Relaxed point defects in ScCuS2 (P-3m1)

Each is one defect in a periodic cell, named by the atoms that it adds and removes. Nearby atoms may have rearranged, and its site needn't be the most stable one. Unless it was free, the lattice is the bulk crystal's, which may come from another functional.

One S vacancy (Cu18S35Sc18), relaxed in r2SCAN+rVV10:
71
Lattice="-11.2488 0 0 5.6244 -9.7417 0 -16.8732 9.7417 12.1038" pbc="T T T"
S -9.437 -5.376 1.55
S -1.812 -5.376 1.55
S -11.249 -2.238 1.55
S -5.624 -5.438 1.593
S -7.513 -2.173 1.59
S -3.736 -2.173 1.59
S -13.101 1.095 1.593
S -9.396 1.095 1.593
S -5.624 1.098 1.59
Sc -7.585 -6.445 2.707
Sc -3.664 -6.445 2.707
Sc -11.249 -0.099 2.707
Sc 0 -6.499 2.825
Sc -5.624 -3.251 2.78
Sc -9.37 -3.245 2.825
Sc -1.878 -3.245 2.825
Sc -7.502 0.002 2.78
Sc -3.747 0.002 2.78
S -7.425 -4.406 4.476
S -3.824 -4.406 4.476
S -11.249 -4.33 4.487
S -5.624 -1.082 4.463
S -13.095 -0.98 4.476
S -9.403 -0.98 4.476
S -14.895 2.138 4.476
S -7.602 2.138 4.476
Cu -12.525 1.428 4.949
Cu -9.973 1.428 4.949
Cu -11.249 3.638 4.949
Cu -9.37 -5.414 5.307
Cu -1.879 -5.414 5.307
Cu -11.249 -2.161 5.307
Cu -7.537 -2.187 5.275
Cu -3.712 -2.187 5.275
Cu -5.624 1.126 5.275
Cu -16.873 -1.082 6.829
Cu -13.121 -1.054 6.82
Cu -9.377 -1.054 6.82
Cu -18.774 2.153 6.82
Cu -14.973 2.153 6.82
Cu -20.646 5.396 6.82
Cu -13.101 5.396 6.82
Cu -11.249 2.165 6.925
Cu -16.873 5.412 6.87
S -13.117 1.086 7.634
S -9.381 1.086 7.634
S -11.249 4.322 7.634
S -14.99 -2.17 7.659
S -11.249 -2.16 7.683
S -7.508 -2.17 7.659
S -16.873 1.092 7.659
S -18.752 4.327 7.683
S -14.994 4.327 7.683
Sc -18.755 0.004 9.346
Sc -14.991 0.004 9.346
Sc -22.498 6.486 9.346
Sc -11.249 0.014 9.355
Sc -20.635 3.24 9.355
Sc -16.873 3.245 9.369
Sc -13.111 3.24 9.355
Sc -18.75 6.496 9.369
Sc -14.996 6.496 9.369
S -16.873 -1.082 10.546
S -13.124 -1.075 10.564
S -9.373 -1.075 10.564
S -18.754 2.16 10.564
S -14.992 2.16 10.564
S -11.249 2.165 10.586
S -20.63 5.409 10.564
S -16.873 5.412 10.571
S -13.117 5.409 10.564
